Relaxed surfaces of TlBa2ReO6 (C2/m)

Miller indices refer to the conventional cell with roughly a = 8.8 Å, b = 8.9 Å, c = 8.8 Å, beta = 97.7°. A slab's termination, or an adsorbate's site, needn't be the most stable one. Unless it was free, the lattice is the bulk crystal's, which may come from another functional.

A (001) slab (8 Ba, 24 O, 4 Re and 4 Tl atoms), relaxed in r2SCAN:
40
Lattice="6.2484 0 0 -0.0622 6.2481 0 0 0 33.269" pbc="T T F"
Tl 1.121 5.384 8.167
O 1.273 1.482 8.602
Ba 4.218 4.274 9.783
O 6.03 6.032 10.024
O 2.392 6.083 10.33
Re 1.162 1.305 10.39
O 6.017 2.493 10.555
O 2.465 2.511 10.802
O 0.88 0.831 12.201
Ba 4.341 1.037 12.27
Ba 0.997 4.433 12.274
O 4.483 4.584 12.319
O 2.891 2.941 13.805
O 5.539 2.961 14.045
Re 4.154 4.208 14.141
O 2.895 5.591 14.098
O 5.52 5.578 14.576
Ba 1.145 1.191 14.793
O 4.019 4.047 16.006
Tl 4.22 0.308 16.638
Tl 0.299 4.256 16.631
O 0.5 0.516 17.263
Ba 3.373 3.373 18.476
O 5.185 5.233 18.694
Re 0.364 0.356 19.128
O 5.228 1.602 19.224
O 1.561 5.221 19.171
O 1.628 1.623 19.464
O -0.027 6.228 20.95
Ba 3.521 0.13 20.995
Ba 0.178 3.527 20.999
O 3.638 3.732 21.068
O 2.053 2.053 22.467
O 4.75 2.071 22.714
Re 3.356 3.259 22.879
O 2.064 4.729 22.939
O 4.675 4.779 23.245
Ba 0.301 0.289 23.486
O 3.245 3.081 24.667
Tl 3.335 5.427 25.102

A (130) slab (16 Ba, 48 O, 8 Re and 8 Tl atoms), relaxed in r2SCAN with the first 30 atoms held:
80
Lattice="8.8146 0 0 1.7736 13.8027 0 0 0 26.985" pbc="T T F"
Ba 4.999 4.883 11.521
Ba 8.386 11.383 11.512
O 6.488 2.445 11.831
Tl 9.406 5.02 11.924
O 4.155 10.162 11.927
Tl 8.815 0.533 12.258
O 7.025 9.194 12.255
O 2.917 3.108 12.351
Ba 4.407 0.67 12.661
Ba 2.793 7.973 12.67
Re 7.162 7.469 12.841
O 9.031 7.467 12.842
O 5.313 7.161 12.946
O 4.1 12.559 13.084
O 2.599 5.514 13.506
O 7.398 5.592 13.479
O 7.671 12.35 13.901
O 4.684 3.945 14.039
O 0.966 3.639 14.143
Re 2.835 3.637 14.144
Ba 7.204 3.133 14.315
Ba 5.59 10.437 14.324
O 7.08 7.999 14.634
O 2.972 1.912 14.73
Tl 9.997 10.574 14.727
O 5.842 0.945 15.058
Tl 9.406 6.086 15.061
O 3.509 8.661 15.154
Ba 4.998 6.223 15.464
Ba 3.384 13.526 15.473
O 3.201 6.786 7.162
Tl 9.43 9.884 8.043
O 6.528 1.153 8.39
Ba 7.431 5.922 8.75
O 1.17 6.494 8.806
Re 2.997 6.598 8.861
Ba 6.416 12.994 8.975
Tl 10.497 13.32 9.037
O 4.91 6.64 9.147
O 7.618 10.626 9.085
O 6.554 3.684 9.474
O 3.055 4.952 9.635
O 4.251 11.43 9.576
Ba 2.222 2.468 9.946
O 2.925 8.085 9.877
Re 6.584 1.951 9.997
Ba 5.528 9.115 9.972
O 4.715 1.688 10.111
O 8.477 1.875 10.077
O 6.764 0.015 10.708
O 3.892 13.8 10.727
O 7.111 6.802 11.093
O 2.171 11.916 11.273
Re 4.015 11.915 11.337
O 5.929 12.163 11.34
O 5.842 12.746 15.645
Re 7.755 12.994 15.648
O 9.6 12.993 15.712
O 2.886 4.304 15.892
O 3.233 11.091 16.277
O 7.879 11.109 16.258
O 1.52 9.232 16.908
O 5.282 9.418 16.874
Ba 4.469 1.992 17.013
Ba 7.775 8.638 17.039
Re 3.413 9.155 16.988
O 7.072 3.021 17.108
O 6.942 6.154 17.35
O 7.519 13.479 17.409
O 3.443 7.422 17.511
O 5.087 4.466 17.838
O 2.379 0.48 17.9
Tl 10.089 11.589 17.948
Ba 5.355 11.915 18.01
Re 7 4.508 18.124
O 8.827 4.612 18.179
Ba 2.566 5.184 18.235
O 3.469 9.953 18.595
Tl 0.567 1.223 18.941
O 6.796 4.321 19.823

A (110) slab (8 Ba, 24 O, 4 Re and 4 Tl atoms), relaxed in r2SCAN:
40
Lattice="6.2484 0 0 -0.834 8.775 0 0 0 28.2968" pbc="T T F"
Tl 4.211 8.419 7.466
O 2.725 2.398 8.412
O 4.831 6.571 8.487
O 0.659 3.906 8.711
O 0.804 0.726 8.988
Re 1.275 2.393 9.452
Ba 4.33 4.285 9.476
Ba 0.694 6.878 9.536
O -0.201 2.493 10.649
O 2.342 2.633 10.893
O 2.852 5.735 11.383
O 5.547 5.852 11.456
Ba 4.287 1.399 12.242
Re 4.107 5.828 12.698
Ba 0.946 3.992 12.782
O 4.391 3.991 12.827
O 4.116 7.712 12.791
Tl 0.363 8.14 13.023
O 2.857 5.698 14.056
O 5.53 6.008 14.114
O 6.008 1.567 14.183
O 2.433 1.878 14.241
Tl 4.093 8.21 15.273
O 0.899 3.585 15.469
Ba 4.344 3.584 15.515
O 0.34 8.638 15.506
Re 1.183 1.747 15.598
Ba 1.003 6.177 16.055
O 5.991 1.724 16.84
O 2.438 1.841 16.914
O 2.948 4.943 17.404
O 5.491 5.082 17.648
Ba 4.596 0.697 18.761
Ba 0.96 3.29 18.821
Re 4.015 5.182 18.845
O 4.486 6.849 19.309
O 4.631 3.669 19.586
O 0.459 1.004 19.81
O 2.565 5.177 19.885
Tl 0.245 7.931 20.831

A (111) slab (12 Ba, 36 O, 6 Re and 6 Tl atoms), relaxed in r2SCAN:
60
Lattice="6.2484 0 0 -0.7718 11.2502 0 0 0 29.5489" pbc="T T F"
Tl 4.205 4.529 7.869
O 3.23 10.053 8.198
Ba 2.548 0.876 8.541
O 0.287 5.364 8.663
Ba 1.396 8.013 8.723
O -0.396 10.79 8.891
O 2.85 5.878 9.097
O 5.071 8.347 9.176
O 2.058 3.329 9.272
Re 4.373 9.975 9.638
Re 1.366 4.849 10.047
O 4.464 0.415 10.239
O 3.014 9.045 10.636
O 0.992 6.581 10.858
O 0.008 4.093 10.995
Ba 4.425 6.649 11.091
O 5.406 9.881 11.352
O 2.602 4.643 11.451
Tl 1.03 0.825 11.574
Ba 4.18 2.632 11.867
Ba 1.22 8.592 12.561
Tl 4.225 10.439 13.381
O 5.953 1.571 13.466
O 2.985 6.745 13.509
Ba 1.093 4.625 13.672
O 5.652 6.919 13.662
O 2.371 2.041 13.798
O 0.504 10.821 13.831
O 4.645 4.557 13.87
Re 4.254 6.2 14.669
Re 1.16 1.112 14.88
O 0.769 2.756 15.678
O 4.138 7.742 15.718
O 3.043 5.272 15.751
O 6.01 0.393 15.887
Ba 4.321 2.688 15.876
O 2.43 0.568 16.04
O 5.709 5.742 16.083
Tl 0.418 8.123 16.168
Ba 3.422 9.97 16.988
Ba 1.235 4.68 17.682
Tl 4.385 6.487 17.975
O 2.812 2.669 18.098
O 5.485 8.681 18.197
Ba 0.99 0.663 18.458
O 5.406 3.219 18.554
O 4.423 0.732 18.69
O 1.628 9.518 18.913
O 0.951 6.898 19.31
Re 4.048 2.463 19.502
Re 0.27 8.588 19.911
O 3.357 3.983 20.276
O -0.428 10.216 20.373
O 2.565 1.434 20.452
O 5.039 7.773 20.658
Ba 3.247 10.549 20.826
O 5.127 1.949 20.886
Ba 2.866 6.436 21.007
O 1.412 8.51 21.351
Tl 1.21 2.783 21.679

A (100) slab (24 Ba, 72 O, 12 Re and 12 Tl atoms), relaxed in r2SCAN with the first 42 atoms held:
120
Lattice="8.8805 0 0 0 17.6292 0 0 0 28.869" pbc="T T F"
O 4.44 5.842 12.256
O 4.44 14.657 12.256
O 0 2.008 12.726
O 0 10.822 12.726
Tl 1.656 0 12.767
Tl 7.224 0 12.767
Ba 2.082 4.407 12.767
Ba 6.798 4.407 12.767
O 0 6.807 12.808
Tl 1.656 8.815 12.767
Tl 7.224 8.815 12.767
Ba 2.082 13.222 12.767
Ba 6.798 13.222 12.767
O 0 15.621 12.808
O 4.44 2.972 13.278
O 4.44 11.787 13.278
O 0 4.722 14.466
O 0 13.536 14.466
Ba 4.44 7.204 14.568
Ba 4.44 16.018 14.568
O 1.867 6.488 14.716
O 7.013 6.488 14.716
O 1.867 15.303 14.716
O 7.013 15.303 14.716
Re 0 6.571 14.791
O 0 8.44 14.788
Re 0 15.385 14.791
O 0 17.254 14.788
O 4.44 0.966 15.102
Re 4.44 2.835 15.1
O 4.44 9.781 15.102
Re 4.44 11.65 15.1
O 2.573 2.917 15.175
O 6.307 2.917 15.175
O 2.573 11.732 15.175
O 6.307 11.732 15.175
Ba 0 2.202 15.323
Ba 0 11.017 15.323
O 4.44 4.684 15.425
O 4.44 13.499 15.425
O 0 6.433 16.613
O 0 15.248 16.613
O 0 5.165 8.174
O 4.44 1.101 8.309
Tl 2.728 17.288 8.355
Tl 6.152 17.288 8.355
Ba 2.073 3.994 8.545
Ba 6.808 3.994 8.545
O 4.44 6.219 8.515
Tl 2.844 8.432 8.533
Tl 6.037 8.432 8.533
O 4.44 10.373 8.521
O 4.44 14.425 8.528
Ba 2.607 12.374 8.695
Ba 6.273 12.374 8.695
O 0 2.237 8.927
O 0 11.529 8.953
O 4.44 4.104 10.094
Ba 0 6.657 10.133
O 2.553 14.593 10.344
O 6.328 14.593 10.344
Ba 0 15.412 10.287
O 4.44 16.543 10.266
O 2.557 5.891 10.414
Re 4.44 5.942 10.388
O 6.323 5.891 10.414
O 4.44 7.862 10.446
Re 4.44 14.713 10.4
O 4.44 12.751 10.463
O 0 9.277 10.616
Re 0 2.187 10.731
Re 0 11.101 10.735
O 0 0.297 10.805
O 1.876 2.267 10.8
O 7.004 2.267 10.8
O 1.878 11.113 10.829
O 7.002 11.113 10.829
Ba 4.44 1.61 10.931
O 0 4.034 10.997
Ba 4.44 10.299 11.214
O 0 12.935 11.175
Ba 2.374 4.813 17.025
Ba 6.507 4.813 17.025
Tl 2.762 0.327 17.132
Tl 6.118 0.327 17.132
O 4.44 2.698 17.07
O 4.44 11.431 17.125
Ba 2.388 13.847 17.105
Ba 6.492 13.847 17.105
O 4.44 16.183 17.065
O 4.44 7.181 17.185
Tl 2.652 9.7 17.276
Tl 6.229 9.7 17.276
O 0 3.611 17.526
O 0 12.488 17.594
O 4.44 14.094 18.83
O 4.44 5.297 18.922
Re 4.44 7.141 18.963
O 4.44 9.024 19.034
O 1.861 11.626 19.01
O 7.02 11.626 19.01
O 2.571 15.906 18.987
O 6.309 15.906 18.987
O 4.44 0.168 19.104
O 1.841 3.19 19.164
O 7.04 3.19 19.164
Re 0 11.618 19.214
Ba 0 16.57 19.16
Re 0 3.185 19.312
Re 4.44 15.923 19.269
Ba 0 7.252 19.363
O 0 9.835 19.415
Ba 4.44 2.697 19.613
O 2.785 7.133 19.642
O 6.096 7.133 19.642
Ba 4.44 11.683 19.715
O 0 1.498 19.898
O 0 4.616 20.347
O 0 12.59 20.635
O 4.44 15.815 20.98

A (021) slab (12 Ba, 36 O, 6 Re and 6 Tl atoms), relaxed in r2SCAN:
60
Lattice="8.7925 0 0 3.2109 9.7983 0 0 0 27.5992" pbc="T T F"
O 10.356 6.941 7.236
Tl 8.97 1.198 8.243
Re 10.312 7.507 8.854
O 8.471 7.419 9.026
O 3.409 7.517 9.032
O 5.994 3.67 9.097
O 10.293 9.294 9.104
Ba 5.93 8.091 9.173
O 1.65 3.092 9.421
Ba 3.927 4.8 9.794
Ba 8.051 4.713 10.028
O 1.894 0.501 10.111
O 10.369 6.24 10.175
Ba 5.926 1.637 10.371
O 8.518 1.825 10.69
Re 1.722 2.19 10.999
O 5.976 6.324 11.024
O 3.501 2.412 11.234
Tl 3.098 9.348 11.515
O 9.995 3.706 11.907
O 6.261 3.881 12.038
Tl 7.536 8.712 12.351
O 1.478 1.252 12.632
O 4.075 5.327 12.563
Re 5.892 5.547 12.756
O 7.829 5.749 12.926
Ba 10.393 6.176 12.855
O 6.165 0.975 13.138
O 5.822 7.28 13.538
Ba 8.133 2.909 13.686
Ba 3.87 2.865 13.913
O 9.393 8.292 14.062
O 5.838 4.799 14.461
O 4.174 0.025 14.673
Ba 4.821 9.396 14.744
Re 6.112 0.227 14.843
O 7.928 0.447 15.036
O 1.733 4.522 14.967
Tl 7.678 6.861 15.249
O 5.743 1.893 15.561
O 2.008 2.068 15.693
Tl 3.323 6.224 16.084
O 8.502 3.362 16.365
Re 1.489 3.584 16.6
O 9.238 9.249 16.575
O 3.485 3.949 16.909
Ba 6.078 4.137 17.228
O 4.845 9.332 17.424
O 10.109 5.273 17.488
Ba 3.953 1.061 17.571
Ba 8.076 0.974 17.805
O 1.56 2.682 18.178
Ba 9.285 7.482 18.426
O 6.009 2.104 18.502
O 4.921 6.278 18.495
O 3.013 8.056 18.567
O 6.744 8.153 18.573
Re 4.902 8.065 18.745
Tl 3.034 4.576 19.357
O 4.858 8.631 20.363

A (110) slab (8 Ba, 24 O, 4 Re and 4 Tl atoms), relaxed in r2SCAN with the first 16 atoms held:
40
Lattice="6.2484 0 0 -0.834 8.775 0 0 0 27.5091" pbc="T T F"
Tl 4.238 8.663 11.805
O 0.797 4.187 11.857
O 1.374 0.507 12.088
Re 1.199 2.368 12.09
Ba 4.352 4.247 12.103
Ba 1.156 6.752 12.469
O -0.189 2.319 13.343
O 2.456 2.625 13.39
O 2.897 5.55 14.119
O 5.541 5.856 14.166
Ba 4.196 1.423 15.04
Ba 1 3.928 15.406
Re 4.153 5.807 15.419
O 3.979 7.668 15.421
O 4.555 3.988 15.652
Tl 0.281 8.287 15.704
O 2.821 6.059 7.905
O 5.544 6.469 8.013
Ba 4.21 1.959 9.017
Re 4.097 6.349 9.068
O 3.949 8.211 9.221
Ba 0.95 4.76 9.338
Tl 0.317 8.543 9.305
O 4.556 4.517 9.363
O 2.978 6.146 10.589
O -0.587 6.729 10.606
O 6.022 2.049 10.685
O 2.436 2.583 10.694
O 2.916 5.592 16.815
O 5.578 6.126 16.824
O 5.939 1.447 16.903
O 2.374 2.029 16.92
O 0.796 3.658 18.146
Ba 4.402 3.415 18.171
Tl 4.201 8.407 18.204
O 0.569 8.739 18.288
Re 1.255 1.826 18.441
Ba 1.142 6.216 18.492
O 6.057 1.706 19.496
O 2.531 2.117 19.604

A (10-1) slab (16 Ba, 48 O, 8 Re and 8 Tl atoms), relaxed in r2SCAN:
80
Lattice="8.8805 0 0 0 11.5827 0 0 0 28.7124" pbc="T T F"
O 4.44 4.88 8.343
O 0 9.903 8.447
O 0 7.153 8.537
O 1.585 3.075 9.076
O 7.295 3.075 9.076
Ba 4.44 2.698 9.163
Ba 2.398 5.814 9.403
Ba 6.482 5.814 9.403
Ba 4.44 9.072 9.487
Tl 1.752 11.259 9.468
Tl 7.128 11.259 9.468
Re 0 8.511 9.661
O 0 1.171 9.842
O 1.891 8.581 9.795
O 6.989 8.581 9.795
Re 0 3.035 9.886
O 0 4.848 10.093
O 4.44 6.955 10.723
O 0 10.172 10.972
O 4.44 4.286 11.264
O 0 7.603 11.277
O 4.44 1.19 11.625
O 0 2.899 11.671
O 4.44 10.046 11.793
O 2.58 5.929 12.205
O 6.301 5.929 12.205
Re 4.44 5.916 12.37
Ba 0 0.459 12.709
Ba 0 5.371 12.69
Ba 2.05 8.718 12.724
Ba 6.831 8.718 12.724
Tl 2.799 2.911 12.759
Tl 6.082 2.911 12.759
Re 4.44 11.487 12.965
O 2.57 11.464 13.066
O 6.31 11.464 13.066
O 4.44 7.42 13.405
O 4.44 4.777 13.815
O 4.44 1.42 14.215
O 0 9.849 14.211
O 0 7.242 14.497
O 4.44 10.396 14.501
O 0 3.885 14.898
O 0 1.242 15.308
O 1.87 8.781 15.647
O 7.011 8.781 15.647
Re 0 8.758 15.747
Ba 4.44 3.291 16.022
Tl 1.641 5.751 15.953
Tl 7.239 5.751 15.953
Ba 4.44 8.203 16.003
Ba 2.39 11.526 15.988
Ba 6.49 11.526 15.988
Re 0 2.746 16.343
O 1.86 2.733 16.507
O 7.02 2.733 16.507
O 0 10.199 16.919
O 4.44 5.763 17.042
O 0 7.472 17.088
O 4.44 1.059 17.435
O 0 4.376 17.448
O 4.44 10.073 17.741
O 0 1.706 17.99
O 4.44 3.814 18.619
Re 4.44 5.627 18.826
O 2.549 0.081 18.917
O 6.331 0.081 18.917
O 4.44 7.491 18.87
Re 4.44 0.151 19.051
Tl 2.688 8.985 19.245
Tl 6.193 8.985 19.245
Ba 0 11.173 19.225
Ba 2.042 2.848 19.309
Ba 6.839 2.848 19.309
Ba 0 5.964 19.55
O 2.855 5.587 19.637
O 6.025 5.587 19.637
O 4.44 1.508 20.176
O 4.44 10.342 20.266
O 0 3.782 20.369

A (041) slab (20 Ba, 60 O, 10 Re and 10 Tl atoms), relaxed in r2SCAN with the first 34 atoms held:
100
Lattice="8.7925 0 0 2.0255 18.0245 0 0 0 26.2416" pbc="T T F"
O 4.117 5.677 11.336
Re 5.903 6.047 11.43
Tl 2.025 17.617 11.498
O 7.837 6.532 11.553
Ba 1.643 6.684 11.592
O 4.804 14.903 11.755
O 5.655 7.842 11.886
O 9.56 9.089 12.203
O 1.618 2.028 12.335
Ba 4.779 10.247 12.498
O 7.378 10.399 12.536
Tl 6.422 17.339 12.592
Re 9.311 10.884 12.66
O 2.305 11.253 12.754
O 6.014 1.854 13.019
Ba 8.2 3.72 12.987
O 8.74 12.618 13.1
O 5.289 12.778 13.141
O 5.989 5.517 13.222
Ba 3.804 3.652 13.255
O 2.931 14.143 13.488
Tl 7.607 8.057 13.65
Re 4.718 14.512 13.582
O 6.651 14.997 13.705
Ba 9.25 15.149 13.744
O 1.593 5.343 13.906
O 4.469 16.307 14.038
O 8.374 17.554 14.355
O 9.225 10.493 14.487
Ba 1.568 0.688 14.649
O 4.167 0.84 14.688
Tl 3.211 7.779 14.743
Re 6.1 1.325 14.811
O 7.886 1.694 14.905
O 4.833 11.023 7.089
Tl 8.367 1.46 7.526
O 4.741 13.796 8.118
O 9.238 14.378 8.138
O 6.804 2.965 8.207
Ba 9.181 11.706 8.248
Re 4.796 12.07 8.458
O 2.931 11.933 8.634
O 1.53 2.904 8.742
O 6.645 12.01 8.694
Ba 3.758 4.65 8.893
Ba 8.207 4.806 9.055
O 2.389 6.681 9.072
Tl 3.949 8.272 9.067
O 8.986 17.316 9.13
Ba 4.729 16.194 9.318
Re 9.079 15.569 9.426
O 7.266 15.427 9.548
O 5.932 6.427 9.592
O 2.157 15.702 9.647
O 1.96 0.5 10.13
Ba 5.998 1.754 10.212
Tl 7.538 8.823 10.323
O 4.765 11.704 10.301
O 8.572 1.838 10.501
Re 1.648 2.315 10.494
O 3.475 2.672 10.567
O 9.256 11.461 10.848
O 1.167 4.122 10.949
O 6.465 4.31 10.983
Ba 2.637 13.246 10.972
O 9.133 14.831 11.101
Ba 6.951 13.16 11.158
O 4.896 10.565 15.141
Ba 7.078 12.236 15.083
O 5.538 3.061 15.259
O 2.044 3.25 15.293
Ba 2.599 12.15 15.27
O 4.773 13.935 15.394
O 8.529 4.7 15.674
Re 1.562 5.057 15.747
O 3.431 5.533 15.74
O 9.264 13.692 15.941
Tl 6.491 16.573 15.919
Ba 6.006 5.618 16.03
O 1.25 6.872 16.111
O 6.071 0.944 16.65
O 3.079 9.694 16.594
O 6.762 9.969 16.694
Re 4.95 9.827 16.816
Ba 9.3 9.202 16.924
O 5.042 8.08 17.112
O 0.822 0.691 17.17
Ba 3.796 2.565 17.186
Tl 10.08 17.124 17.175
Ba 8.246 2.722 17.348
O 1.681 4.467 17.499
O 7.384 13.386 17.547
O 2.305 13.463 17.607
Re 9.233 13.326 17.784
O 5.199 4.407 18.035
Ba 4.848 13.69 17.994
O 4.791 11.018 18.104
O 9.288 11.6 18.123
Tl 3.636 5.911 18.716
O 9.196 14.373 19.153

A (100) slab (12 Ba, 36 O, 6 Re and 6 Tl atoms), relaxed in r2SCAN with the first 20 atoms held:
60
Lattice="8.8146 0 0 0 8.8805 0 0 0 28.3989" pbc="T T F"
Ba 3.816 2.358 12.297
Tl 8.223 2.784 12.297
O 1.417 4.44 12.338
O 6.216 4.44 12.256
Tl 8.223 6.096 12.297
Ba 3.816 6.522 12.297
O 5.251 0 12.808
O 3.502 4.44 13.995
Ba 1.02 0 14.098
O 1.735 2.573 14.246
O 1.735 6.307 14.246
Re 1.653 4.44 14.321
O 8.598 4.44 14.318
Re 5.388 0 14.63
O 7.257 0 14.632
O 5.306 1.867 14.705
O 5.306 7.013 14.705
Ba 6.021 4.44 14.853
O 3.539 0 14.955
O 1.79 4.44 16.143
O 2.78 0 7.873
O 6.625 0 7.998
Tl 8.325 1.693 7.971
Tl 8.325 7.187 7.971
Ba 4.65 1.889 8.197
Ba 4.65 6.992 8.197
O 5.587 4.44 8.479
O 0.442 0 9.394
O 2.368 1.889 9.635
O 2.368 6.991 9.635
Re 2.329 0 9.715
Ba 1.607 4.44 9.858
O 4.244 0 9.958
O 7.818 4.44 10.12
O 5.979 2.55 10.326
Re 5.98 4.44 10.288
O 5.979 6.33 10.326
O 4.127 4.44 10.641
Ba 6.732 0 10.814
O 2.172 0 11.516
O 0.927 0 16.539
O 5.539 0 16.544
Tl 7.938 1.718 16.716
Ba 3.28 2.02 16.683
Ba 3.28 6.861 16.683
Tl 7.938 7.162 16.716
O 4.601 4.44 17.019
O 2.957 0 18.408
O 8.061 0 18.542
O 1.139 1.864 18.492
O 1.139 7.017 18.492
O 5.185 2.595 18.6
O 5.185 6.285 18.6
Re 1.141 0 18.783
Re 5.175 4.44 18.776
Ba 0.723 4.44 18.941
Ba 5.537 0 19.136
O 6.892 4.44 19.295
O 3.851 4.44 19.914
O 1.151 0 20.493

A (40-1) slab (20 Ba, 60 O, 10 Re and 10 Tl atoms), relaxed in r2SCAN with the first 36 atoms held:
100
Lattice="8.8805 0 0 -4.4402 17.586 0 0 0 26.7175" pbc="T T F"
Ba 0 11.053 11.429
O -2.573 11.783 11.395
O 2.573 11.783 11.395
Re 4.44 11.721 11.488
O 0 13.706 11.636
O 4.44 2.462 11.809
O 4.44 9.91 11.949
Tl 2.784 0.506 12.267
Tl 6.096 0.506 12.267
O 0 8.689 12.585
O 0 16.137 12.725
O 4.44 4.892 12.898
Re 0 6.877 13.046
O 1.867 6.816 13.139
O 7.013 6.816 13.139
Ba 4.44 7.546 13.105
O 4.44 12.306 13.219
Ba -2.082 13.822 13.359
Ba 2.082 13.822 13.359
O 4.44 15.339 13.498
Ba 0 2.513 13.613
O 2.573 3.243 13.578
O 6.307 3.243 13.578
Re 4.44 3.182 13.672
O 0 5.166 13.819
O 0 11.508 13.993
O 4.44 1.37 14.132
Tl -1.656 9.553 14.451
Tl 1.656 9.553 14.451
O 0 0.149 14.769
O 0 7.597 14.908
O 0 13.939 15.082
Re 4.44 15.923 15.229
O -2.573 15.862 15.323
O 2.573 15.862 15.323
Ba 0 16.592 15.288
Tl 4.419 16.4 6.721
O 4.44 6.617 7.234
O 0 3.834 8.211
O 4.431 14.958 8.306
Ba 0 6.483 8.709
O 0 0.813 8.807
Re 4.44 6.268 8.913
O 2.581 6.236 9.094
O 6.299 6.238 9.095
O -0.002 11.921 9.103
Ba -2.145 13.247 9.097
Ba 2.147 13.248 9.097
Ba 4.44 1.903 9.238
O 0 14.947 9.15
Re 0 2.49 9.358
O 4.44 4.553 9.534
O 1.834 2.491 9.561
O 7.046 2.491 9.561
O 4.441 11 9.562
Tl 2.674 9.458 9.831
Tl 6.206 9.455 9.836
O 4.439 7.658 10.088
O 0 17.304 10.469
Ba 4.44 16.025 10.567
O 4.441 13.409 10.744
Re 0 15.423 10.883
O -1.873 15.365 10.972
O 1.873 15.365 10.973
O 0 3.08 11.124
Ba 2.301 4.572 11.272
Ba 6.579 4.572 11.272
O 0 6.24 11.3
O 4.44 3.819 15.417
Ba 2.139 5.487 15.445
Ba 6.742 5.487 15.445
O 4.441 6.979 15.594
O -1.873 12.28 15.745
O 1.873 12.28 15.745
Re 0 12.221 15.835
O 4.44 14.236 15.974
O 0 10.341 16.248
Ba 4.441 11.62 16.151
O 0.001 2.401 16.629
Tl 1.766 0.601 16.887
Tl 7.115 0.604 16.882
O 0 5.506 17.183
O 2.606 7.568 17.156
O 6.275 7.568 17.156
O 4.44 16.645 17.156
Re 4.441 7.568 17.36
Ba 0 8.156 17.479
O 1.859 3.822 17.624
O 7.022 3.821 17.623
O 0 12.698 17.567
Ba -2.147 14.397 17.621
Ba 2.145 14.398 17.621
O 0.002 15.724 17.615
Re 0 3.79 17.805
O 4.441 9.245 17.91
Ba 4.44 3.576 18.008
O 4.449 12.687 18.411
O 4.44 6.225 18.506
O 0 3.442 19.484
Tl 4.461 11.245 19.996

A (201) slab (12 Ba, 36 O, 6 Re and 6 Tl atoms), relaxed in r2SCAN with the first 24 atoms held:
60
Lattice="8.8805 0 0 4.4402 10.3656 0 0 0 26.9134" pbc="T T F"
O 8.88 8.508 11.465
Ba 2.082 3.999 11.604
Ba 6.798 3.999 11.604
O 4.44 9.856 11.744
Ba 4.44 0.705 12.063
Re 8.88 1.185 12.532
O 1.867 1.292 12.498
O 7.013 1.292 12.498
O 8.88 6.194 12.576
O 4.44 5.087 12.671
O 8.88 3 13.013
Tl 7.224 7.998 13.457
Tl 10.537 7.998 13.457
O 4.44 2.631 13.9
O 8.88 0.545 14.242
O 8.88 9.803 14.338
O 2.573 4.339 14.416
O 6.307 4.339 14.416
Re 4.44 4.446 14.382
Ba 8.88 4.926 14.85
O 4.44 6.14 15.17
Ba 2.358 1.632 15.309
Ba 6.522 1.632 15.309
O 8.88 7.489 15.448
O 4.344 3.005 7.234
Ba 11.373 6.808 8.229
Ba 8.872 3.219 8.552
Re 4.446 3.752 8.786
O 2.551 4.076 8.804
O 6.265 3.509 8.94
O 4.652 5.535 8.903
O 8.952 7.379 8.968
O 3.949 8.767 9.006
Tl 5.857 10.091 9.564
Tl 11.387 10.32 9.824
O 8.852 4.972 10.246
O 4.233 2.838 10.343
O 8.865 1.828 10.598
O 10.776 6.692 10.736
Re 8.831 6.835 10.661
O 7.019 6.736 10.793
Ba 4.483 7.306 11.165
Ba 4.397 8.691 15.748
O 10.742 9.261 16.12
O 6.985 9.304 16.178
O 4.456 3.803 16.316
Re 8.93 9.161 16.253
O 9.088 2.793 16.57
O 4.469 0.659 16.667
Tl 6.374 5.676 17.089
Tl 3.024 5.906 17.35
O 4.931 7.23 17.907
O 8.809 8.618 17.945
O 8.669 0.096 18.01
O 7.056 2.122 17.973
O 1.889 1.555 18.109
Re 8.875 1.879 18.127
Ba 4.449 2.412 18.362
Ba 6.388 9.189 18.684
O 8.977 2.626 19.679
